Relaxed surfaces of NbTa2N3 (P-62m)

Miller indices refer to the conventional cell with roughly a = 5.2 Å, c = 2.9 Å. A slab's termination, or an adsorbate's site, needn't be the most stable one. Unless it was free, the lattice is the bulk crystal's, which may come from another functional.

A (10-11) slab (9 N, 3 Nb and 6 Ta atoms), relaxed in RPBE:
18
Lattice="5.2554 0 0 2.6277 5.4127 0 0 0 21.7686" pbc="T T F"
N 4.26 3.213 7.559
Ta 5.22 4.855 8.138
N 2.032 1.551 8.407
Nb 5.253 1.692 8.424
Ta 2.6 3.577 8.797
N 4.242 0.123 9.39
N 4.231 4.676 9.93
Ta 2.633 1.109 10.487
N 2.091 3.171 10.884
Nb 5.287 3.171 10.884
Ta 2.633 5.234 11.281
N 4.231 1.666 11.838
N 1.614 0.807 12.379
Ta 2.6 2.766 12.971
Nb 5.253 4.651 13.344
N 7.288 4.792 13.362
Ta 5.22 1.487 13.631
N 4.26 3.13 14.209

A (10-11) slab with CO added as an adsorbate (1 C, 9 N, 3 Nb, 1 O and 6 Ta atoms), relaxed in RPBE with the first 10 atoms held:
20
Lattice="5.2554 0 0 2.6277 5.4127 0 0 0 21.7686" pbc="T T F"
N 4.26 3.213 6.309
Ta 5.22 4.855 6.888
N 2.032 1.551 7.157
Nb 5.253 1.692 7.174
Ta 2.6 3.577 7.547
N 4.242 0.123 8.14
N 4.231 4.676 8.68
Ta 2.633 1.109 9.237
N 2.091 3.171 9.634
Nb 5.287 3.171 9.634
Ta 2.629 5.251 10.043
N 4.22 1.667 10.568
N 1.646 0.811 11.128
Ta 2.655 2.774 11.703
Nb 5.276 4.647 12.079
N 7.29 4.779 12.082
Ta 5.341 1.483 12.459
N 4.302 3.132 12.938
C 1.121 1.27 14.336
O 1.616 1.213 15.389

A (10-11) slab with CO added as an adsorbate (1 C, 9 N, 3 Nb, 1 O and 6 Ta atoms), relaxed in RPBE with the first 10 atoms held:
20
Lattice="5.2554 0 0 2.6277 5.4127 0 0 0 21.7686" pbc="T T F"
N 4.26 3.213 6.309
Ta 5.22 4.855 6.888
N 2.032 1.551 7.157
Nb 5.253 1.692 7.174
Ta 2.6 3.577 7.547
N 4.242 0.123 8.14
N 4.231 4.676 8.68
Ta 2.633 1.109 9.237
N 2.091 3.171 9.634
Nb 5.287 3.171 9.634
Ta 2.626 5.216 10.035
N 4.221 1.66 10.587
N 1.607 0.808 11.098
Ta 2.68 2.718 11.796
Nb 5.312 4.675 12.039
N 7.319 4.784 12.091
Ta 5.311 1.473 12.438
N 4.429 3.192 12.927
C 1.974 1.833 13.567
O 1.185 1.141 14.272
